Relaxed structures: amorphous As32Sb18Te32Se18

A learned potential made each cell by melting and quenching, and DFT then relaxed it at 0 K.

A cell of the glass, with its volume free (32 As, 18 Sb, 18 Se and 32 Te atoms), relaxed in r2SCAN+rVV10:
100
Lattice="14.5835 0 0 0 14.5835 0 0 0 14.5835" pbc="T T T"
Te 11.07 2.003 0.319
As 10.917 13.159 0.347
As 10.596 10.682 0.536
As 4.31 3.193 0.644
As 8.092 10.691 0.631
Te 11.504 4.728 0.669
Te 2.303 6.788 0.83
Te 4.617 10.304 1.079
Te 7.011 0.9 1.409
Sb 1.854 4.011 1.433
As 7.939 7.077 1.728
Te 13.999 10.635 1.764
Te 2.56 14.171 2.077
Sb 8.537 4.58 2.549
As 14.016 13.232 2.523
As 5.026 2.251 2.843
Te 13.83 2.271 2.935
Sb 2.525 11.334 2.869
Te 11.408 13.448 2.921
Te 12.979 7.312 3.042
Te 9.119 1.427 3.087
Te 8.138 11.796 3.102
Se 9.341 8.398 3.163
As 5.685 12.99 3.228
Se 6.048 4.362 3.404
Te 2.793 7.593 3.43
Sb 0.511 5.854 4.244
Sb 7.091 9.416 4.26
Sb 14.1 9.545 4.432
As 11.83 2.584 4.633
Se 4.548 11.381 4.641
Te 2.971 3.658 4.717
As 1.159 1.768 4.755
Te 0.367 12.759 4.905
Te 9.336 5.72 5.103
Se 5.912 14.27 5.284
Se 11.767 9.98 5.513
Sb 8.096 0.979 5.72
As 13.054 4.319 5.902
Te 9.466 12.961 6.027
As 12.777 0.848 6.196
Se 0.342 7.01 6.582
As 9.608 3.647 6.707
Sb 2.616 8.277 6.667
As 8.411 10.094 6.651
As 14.533 2.52 6.795
Sb 12.099 12.118 6.932
Te 5.806 3.168 7.04
Se 1.819 10.685 7.129
Se 5.916 7.334 7.457
As 8.289 7.62 7.473
Se 11.526 7.017 7.76
Sb 2.375 0.689 8.049
As 11.553 4.629 7.956
Se 6.581 10.913 7.99
Te 11.315 0.998 8.4
As 7.844 3.93 8.524
As 7.401 13.163 8.485
Se 4.02 13.264 8.466
Sb 3.92 4.68 8.555
Te 10.578 10.799 8.993
Se 0.322 14.009 9.1
Se 2.838 7.848 9.219
As 13.122 2.514 9.643
Sb 2.323 10.381 9.712
Se 8.204 1.881 9.848
Se 8.356 7.842 9.894
As 5.917 7.673 10.027
As 5.8 1.477 10.145
Te 2.657 2.592 10.124
Te 14.109 10.267 10.134
As 9.306 12.818 10.068
Te 14.404 5.635 10.175
As 5.612 13.56 10.24
Sb 12.102 7.283 10.41
As 5.694 5.206 10.527
Te 10.252 5.066 10.873
As 14.35 0.808 11.011
Sb 8.1 10.95 11.568
As 12.252 14.194 11.63
As 12.109 3.417 11.711
Se 3.945 5.28 12.185
As 10.673 1.509 12.326
Se 2.399 8.843 12.464
Te 10.696 10.205 12.547
Se 5.934 1.648 12.58
As 0.643 5.995 12.662
Te 2.474 12.862 12.744
Te 6.736 8.065 12.933
Sb 0.035 9.997 12.926
Sb 4.267 10.635 12.896
As 3.654 1.603 13.434
Te 13.192 7.513 13.512
Te 0.35 3.576 13.595
Te 7.499 12.741 13.669
Te 13.339 13.39 13.876
Te 7.785 4.26 13.954
Sb 9.339 6.617 14.026
Sb 5.405 5.866 14.307
As 4.057 13.978 14.522

A cell of the glass, with its volume free (32 As, 18 Sb, 18 Se and 32 Te atoms), relaxed in r2SCAN+rVV10:
100
Lattice="14.6682 0 0 0 14.6682 0 0 0 14.6682" pbc="T T T"
Sb 6.191 5.974 0.043
Te 1.05 9.316 0.306
Te 7.386 0.739 0.59
Te 4.268 4.073 0.741
Te 5.63 11.261 0.708
Te 9.938 6.638 0.856
Se 12.907 4.347 1.007
Sb 3.329 12.806 1.264
As 9.351 2.38 1.375
Te 14.294 13.149 1.578
As 5.254 1.791 1.807
Sb 13.107 6.726 1.97
As 9.434 11.493 1.963
Te 11.584 9.992 2.053
As 7.802 4.166 2.169
Se 6.26 7.275 2.305
As 8.446 8.323 2.254
As 0.024 10.628 2.334
Se 10.282 13.65 2.683
Sb 0.19 3.282 2.803
As 6.796 12.422 2.786
Te 1.167 6.309 2.909
As 2.122 11.503 3.302
Te 3.72 9.426 3.369
Te 4.68 13.918 3.515
Te 12.618 1.505 3.603
As 12.574 13.509 3.593
As 6.47 2.812 3.753
Te 9.699 4.885 3.885
Se 8.276 1.222 4.171
Te 2.348 1.937 4.42
As 9.405 7.423 4.409
As 6.725 10.591 4.467
Te 14.13 5.152 4.903
Se 4.445 5.633 5.018
Te 11.573 10.528 5.08
As 13.646 8.884 5.455
Sb 2.455 8.179 5.629
Se 7.452 7.633 5.823
Se 8.287 11.83 5.892
Sb 4.682 11.362 6.031
Te 0.319 13.629 5.986
Se 0.838 10.275 6.131
Sb 2.627 4.087 6.163
Sb 9.315 2.202 6.396
Sb 6.634 5.202 6.375
Sb 13.617 1.438 6.53
As 6.204 14.567 6.582
Te 11.125 0.001 6.721
As 3.808 0.38 7.128
Te 4.363 9.024 7.535
As 6.681 12.382 7.608
As 13.397 7.946 7.752
As 10.981 8.429 7.859
Te 11.117 11.037 7.921
Te 4.409 2.8 8.003
Te 12.243 4.353 7.964
As 7.385 1.381 8.136
Se 2.109 6.312 8.581
Se 5.854 5.93 8.784
Sb 0.466 13.264 8.831
As 13.944 10.026 9.09
Se 14.331 1.005 9.223
As 7.344 9.448 9.237
Te 3.311 13.56 9.241
As 1.224 4.174 9.315
As 7.905 7.014 9.339
Sb 9.094 14.285 9.304
As 13.733 5.295 9.909
Se 1.535 9.799 10.002
Te 10.526 1.964 10.197
As 10.824 8.447 10.345
As 5.635 0.795 10.921
As 9.07 10.123 10.933
Sb 1.884 7.419 10.962
Te 5.448 9.882 11.019
Te 11.454 12.75 11.027
Se 12.95 9.149 11.145
Se 7.38 13.828 11.309
As 4.584 7.417 11.452
Te 6.712 3.099 11.627
Te 2.648 4.106 11.559
Sb 12.908 0.443 11.768
As 10.432 6.482 11.776
As 7.952 6.601 11.766
Te 13.08 3.88 12.038
Sb 1.969 0.773 12.139
Te 0.406 13.09 12.388
Sb 8.922 1.592 12.571
As 8.099 8.878 12.839
Te 4.437 14.54 13.132
As 10.447 8.296 13.537
Sb 0.623 4.475 13.686
Se 4.245 7.597 13.813
Sb 11.755 12.212 13.821
Se 9.778 3.618 13.949
Se 9.189 11.758 14.237
Se 13.752 7.851 14.304
Te 11.545 0.278 14.353
Te 0.962 1.802 14.629

A cell of the glass, with its volume free (32 As, 18 Sb, 18 Se and 32 Te atoms), relaxed in r2SCAN+rVV10:
100
Lattice="14.5968 0 0 0 14.5968 0 0 0 14.5968" pbc="T T T"
As 0.327 2.676 0.019
As 11.107 4.345 0.175
Te 10.679 6.967 0.197
Te 7.834 12.778 0.48
Sb 2.202 10.25 0.651
Se 14.476 5.8 0.966
Te 7.313 6.141 1.027
Te 0.688 12.574 0.968
As 11.599 1.518 1.05
Te 6.583 2.262 1.107
Te 2.596 2.286 1.335
Se 11.857 13.644 1.256
Te 3.766 4.813 1.441
Sb 13.231 8.084 1.537
Sb 6.652 9.787 1.517
Sb 5.22 13.7 1.579
As 13.857 1.634 2.034
Te 11.492 10.611 2.324
Te 5.341 7.467 2.532
Te 4.432 11.141 2.722
As 10.266 6.139 2.843
Se 10.21 1.621 2.989
Te 0.998 9.119 3.053
Sb 10.208 13.53 3.252
Sb 14.079 11.54 3.495
Sb 2.598 14.252 3.526
Te 13.604 3.662 3.702
Se 8.826 7.703 3.823
Se 12.39 6.89 3.941
Se 2.104 5.566 4.275
Sb 6.941 4.027 4.403
Te 7.225 1.165 4.562
Se 3.634 1.707 4.665
Sb 11.043 9.041 5.021
As 6.944 11.895 5.257
Te 12.056 13.651 5.433
Te 1.791 12.6 5.515
Se 9.216 4.522 5.571
As 3.907 6.566 5.551
As 3.237 9.021 5.608
Sb 13.983 1.882 5.93
As 7.066 9.59 6.125
Se 13.474 10.218 6.073
As 0.761 5.212 6.26
Sb 9.817 2.145 6.465
Se 5.426 4.097 6.554
As 14.312 8.015 6.566
Sb 5.327 1.443 6.673
As 8.544 13.226 6.717
Te 10.651 11.692 7.012
As 5.475 12.922 6.986
Se 1.391 3.082 7.116
As 4.97 9.235 7.348
Te 10.742 7.411 7.496
Te 12.176 3.31 7.581
As 1.842 8.581 7.646
As 2.596 6.2 7.67
As 3.821 11.358 7.924
Te 2.706 0.133 8.389
Sb 8.324 10.06 8.433
Se 8.359 2.188 8.664
As 13.019 8.046 8.684
As 7.218 12.628 8.715
As 7.887 4.582 8.865
As 13.766 0.454 9.001
Te 0.766 13.03 9.61
Te 14.044 5.827 9.706
Te 6.967 7.925 9.728
Sb 4.14 3.596 9.91
Sb 11.416 13.988 9.972
As 9.984 5.361 10.077
Te 12.727 11.479 10.312
Te 4.545 0.708 10.415
Te 4.61 11.591 10.451
Te 0.062 2.258 10.681
Se 6.467 4.418 10.84
Te 3.082 7.868 11.029
Te 10.589 8.902 11.267
As 10.418 3.295 11.427
As 8.729 7.028 11.533
Te 2.27 10.461 11.455
Se 8.737 11.994 11.487
Se 7.477 0.9 12.143
Se 2.905 4.089 12.086
As 12.92 6.17 12.099
Se 11.561 14.403 12.539
As 6.898 13.172 12.641
As 12.496 3.81 12.756
Sb 0.711 0.572 12.865
Sb 3.506 1.496 13.094
As 9.83 10.619 13.119
Sb 12.274 11.936 13.132
As 0.481 6.502 13.323
Te 6.1 9.604 13.347
As 9.053 3.865 13.431
Te 4.281 7.48 13.476
Te 14.449 9.091 13.485
Se 3.994 13.409 13.988
As 8.603 1.529 14.174
As 5.766 4.397 14.33

A cell of the glass, with its volume free (32 As, 18 Sb, 18 Se and 32 Te atoms), relaxed in r2SCAN+rVV10:
100
Lattice="14.6587 0 0 0 14.6587 0 0 0 14.6587" pbc="T T T"
As 2.677 4.548 0.014
As 13.716 7.47 0.29
As 4.559 11.767 0.296
Te 10.448 4.997 0.48
Se 2.318 12.598 0.482
Se 13.646 13.172 0.793
Te 9.779 11.27 0.976
Se 4.737 4.185 1.144
Te 1.201 2.656 1.156
Se 4.286 9.571 1.235
Sb 10.46 8.611 1.631
Te 10.649 1.439 1.732
Te 4.828 0.921 1.912
Sb 1.732 9.677 1.872
Se 7.365 6.869 2.114
As 13.083 9.044 2.145
Sb 7.824 13.885 2.51
Sb 11.934 13.662 2.738
Se 2.327 7.314 2.84
Sb 7.202 9.324 2.97
Te 5.112 13.049 3.036
Sb 0.158 5.851 3.174
Te 8.466 4.017 3.613
As 11.247 6.1 4.009
Se 13.429 0.678 4.082
Se 9.534 8.999 4.125
As 10.517 2.411 4.191
As 13.193 7.685 4.219
Se 13.878 11.651 4.283
As 12.44 3.959 4.581
Te 9.218 12.843 4.74
As 8.052 0.526 4.844
Sb 5.192 6.259 4.817
Se 5.619 8.864 4.923
Se 2.876 11.004 5.088
Se 1.155 4.989 5.395
Te 2.253 14.222 5.388
Te 4.559 3.011 5.481
Sb 0.584 9.934 5.735
Sb 14.161 13.629 5.965
As 5.912 14.646 6.051
As 8.67 4.698 6.16
Sb 2.7 7.045 6.154
As 10.542 6.324 6.367
Te 6.361 12.115 6.601
Sb 1.927 2.039 6.716
As 11.963 4.358 7.022
Se 11.752 9.937 7.109
Te 6.666 6.041 7.218
As 10.056 2.701 7.45
Sb 3.534 11.971 7.445
As 9.427 9.482 7.45
As 7.23 1.336 7.675
Se 14.214 7.235 7.737
Te 11.769 0.629 7.969
Sb 5.188 3.274 8.187
Te 0.442 11.223 8.236
Te 4.418 9.295 8.293
Te 14.284 1.488 8.627
Te 3.086 5.763 8.672
Te 8.586 11.73 8.696
As 0.394 5.373 8.96
Te 3.243 1.311 9.104
Sb 12.999 9.098 9.283
Te 9.304 4.079 9.643
Se 11.198 7.124 9.752
As 9.432 8.692 9.801
Te 7.464 0.1 9.878
As 2.601 8.836 10.151
As 7.022 3.066 10.772
Te 10.572 10.946 10.778
As 6.347 8.714 10.879
As 5.871 11.204 10.853
Sb 10.828 0.092 11.026
Te 13.269 13.139 11.046
As 2.208 11.148 11.1
Te 5.802 5.336 11.473
Te 0.291 6.162 11.459
Se 11.923 2.358 11.739
As 0.674 3.543 11.898
As 8.77 6.252 12
As 4.196 8.251 12.052
Te 0.448 0.278 12.177
Te 5.19 14.236 12.253
Se 2.985 3.398 12.539
Te 0.212 10.279 12.562
As 4.135 10.694 12.55
Te 7.332 12.463 12.679
As 11.232 5.872 12.79
Te 7.817 8.505 13.132
Te 7.879 2.424 13.176
Te 11.899 8.371 13.288
As 13.081 1.339 13.594
Se 10.29 14.096 13.597
Sb 11.91 12.066 13.852
As 8.098 4.895 13.958
As 14.086 3.572 14.102
As 1.226 8.442 14.16
Sb 3.158 0.273 14.281
Sb 5.822 6.4 14.638

A cell of the glass, with its volume free (32 As, 18 Sb, 18 Se and 32 Te atoms), relaxed in r2SCAN+rVV10:
100
Lattice="14.6286 0 0 0 14.6286 0 0 0 14.6286" pbc="T T T"
Te 13.947 3.422 0.146
Sb 0.938 9.307 0.716
Te 14.586 5.997 0.858
Te 7.04 11.824 0.924
As 8.295 14.327 1.028
Te 10.314 5.804 1.105
Sb 1.032 13.407 1.106
Sb 2.84 5.924 1.224
Te 2.927 11.227 1.299
Te 9.295 2.317 1.475
Se 6.082 4.71 1.523
As 11.286 8.266 1.615
As 7.629 7.477 1.657
Te 12.544 0.23 1.937
As 5.241 2.381 2.038
Te 13.528 10.669 2.25
Se 5.502 8.596 2.261
Te 10.33 13.295 2.629
As 9.236 9.17 2.706
Te 4.494 14.041 2.987
Te 2.052 4 3.187
As 7.377 2.002 3.288
Te 12.682 2.541 3.423
As 7.422 4.483 3.518
Te 1.794 14.471 3.587
As 10.474 5.424 3.736
Te 12.737 6.858 4.05
As 4.151 2.877 4.231
Te 1.477 8.76 4.292
As 7.331 13.2 4.397
Te 8.936 7.448 4.67
Sb 3.818 10.396 4.79
As 5.542 4.733 5.126
Te 7.421 10.745 5.309
As 14.033 1.809 5.631
As 2.433 6.725 5.634
Te 13.391 13.934 5.632
Te 11.805 10.473 5.77
Te 5.349 14.239 5.791
Te 9.171 14.397 5.927
Sb 0.114 5.481 6.315
Sb 11.541 7.729 6.545
Te 2.263 12.037 6.495
Sb 11.431 2.112 6.592
As 6.744 3.166 6.707
Se 4.734 9 6.775
Se 10.764 4.528 7.014
As 3.064 3.56 7.084
As 2.626 1.12 7.232
Sb 9.49 11.29 7.212
As 7.971 5.111 7.718
As 2.836 7.928 7.759
Se 13.825 7.242 7.918
Sb 1.015 9.917 7.932
Te 7.416 14.612 8.082
Se 5.715 6.135 8.306
Te 8.99 8.755 8.373
Sb 12.553 13.513 8.374
Se 1.448 4.516 8.537
As 5.075 3.243 8.606
As 4.243 0.872 9.143
Se 11.778 1.252 9.072
Sb 0.656 1.517 9.103
Te 6.529 11.443 9.28
Sb 3.757 12.413 9.359
Se 0.341 13.485 9.36
As 8.586 3.795 9.772
Se 2.315 10.424 10.175
As 6.723 7.09 10.252
Se 12.123 8.539 10.49
Te 10.369 12 10.643
As 13.456 4.533 10.745
As 6.347 3.445 10.838
As 9.917 9.419 10.807
As 2.695 1.821 10.88
Te 9.696 5.906 10.881
Te 5.521 9.333 10.959
Se 0.05 6.526 11.451
Sb 6.546 13.963 11.509
As 5.922 5.533 12.028
Se 4.287 12.759 12.02
As 3.444 5.43 12.079
Se 13.934 1.1 12.18
Se 9.477 1.176 12.213
Sb 1.656 14.343 12.231
As 0.281 3.288 12.338
As 11.651 5.023 12.386
As 12.69 7.396 12.576
Te 0.011 10.422 12.916
Sb 8.276 11.993 12.867
Te 3.183 7.859 13.047
Sb 7.956 2.825 13.567
As 9.855 13.983 13.772
Te 5.949 0.883 13.894
Se 7.516 7.999 13.927
Se 3.41 4.064 14.098
Te 10.47 9.678 14.07
Sb 12.528 11.599 14.39
Se 2.447 0.593 14.547
Sb 5.423 9.53 14.451

A cell of the glass, with its volume free (32 As, 18 Sb, 18 Se and 32 Te atoms), relaxed in r2SCAN+rVV10:
100
Lattice="14.5945 0 0 0 14.5945 0 0 0 14.5945" pbc="T T T"
Te 2.194 7.387 0.209
Te 0.826 0.961 0.262
Sb 14.333 9.261 0.687
As 13.328 12.788 0.704
Se 4.944 2.151 0.943
Te 3.363 13.171 1.153
Sb 10.12 6.695 1.361
Te 7.252 5.775 1.532
Se 7.354 13.775 1.534
Te 10.694 0.154 1.716
Sb 8.315 3.122 1.837
Se 13.079 6.885 1.843
Te 5.982 9.414 1.803
Sb 2.905 3.171 2.237
Te 12.095 10.867 2.169
As 14.572 14.198 2.39
Sb 5.2 0.163 2.635
As 12.792 1.37 2.819
Te 10.822 4.063 2.872
As 1.072 10.017 2.94
Sb 3.965 11.103 3.012
Sb 7.909 11.978 3.38
Te 0.091 4.488 3.64
Te 9.788 8.39 3.661
Te 2.166 7.813 3.829
Se 4.063 4.865 3.988
As 2.425 1.218 4.074
Se 7.356 2.434 4.181
As 13.587 10.159 4.239
Sb 6.691 4.984 4.65
Se 5.654 12.251 4.666
Se 9.037 13.902 4.7
As 14.048 12.508 4.914
Sb 11.004 6.207 5.016
Se 1.85 12.432 5.322
Te 12.443 0.873 5.4
As 0.999 2.826 5.406
As 4.266 2.101 5.516
Te 6.314 8.118 5.616
Sb 3.671 9.177 5.845
Sb 10.09 2.601 5.94
As 13.31 4.262 6.015
As 10.545 12.657 6.096
As 8.759 10.906 6.33
As 2.955 4 6.519
Se 9.077 5.457 6.532
Te 0.112 6.248 6.944
Se 11.759 8.396 7.008
Se 5.979 4.241 7.19
Te 4.593 0.087 7.31
Te 13.5 12.322 7.556
Sb 1.626 13.874 7.635
Se 8.72 1.041 7.668
As 0.607 10.261 7.688
Te 3.178 7.404 8.001
Sb 5.955 6.713 8.092
Sb 9.408 8.977 8.057
Te 7.194 11.899 8.175
Te 11.331 3.93 8.269
As 9.926 13.71 8.349
As 2.593 11.539 8.544
Te 2.155 2.911 8.919
Te 13.279 2 9.002
Sb 13.01 7.158 9.002
Sb 4.781 2.108 9.416
Se 14.456 9.253 9.732
Te 5.627 9.624 9.743
As 11.589 0.24 10.002
Te 10.754 10.436 10.107
Te 8.655 6.479 10.646
Se 7.863 0.545 10.812
As 7.663 4.044 10.78
As 4.228 5.451 10.792
As 8.704 11.931 10.808
Te 13.172 12.872 10.783
As 4.611 12.8 10.88
As 9.519 2.317 11.02
As 2.257 11.871 10.989
Te 1.11 14.259 11.042
Te 1.604 5.505 11.124
As 4.361 7.856 11.404
Te 4.1 0.635 11.784
Sb 7.334 9.968 12.014
As 10.757 7.289 12.122
As 1.703 7.918 12.223
Se 13.726 7.583 12.546
Se 6.718 3.652 12.949
As 7.944 0.069 13.227
As 4.775 5.067 13.186
Te 5.643 11.952 13.157
Te 11.053 4.952 13.33
As 5.921 7.348 13.259
Te 9.612 12.593 13.385
As 9.601 1.972 13.495
As 11.618 0.495 13.809
Te 9.972 8.899 14.064
Se 0.496 11.621 14.15
Se 13.298 2.322 14.238
Sb 13.731 5.605 14.255
As 4.416 9.001 14.369
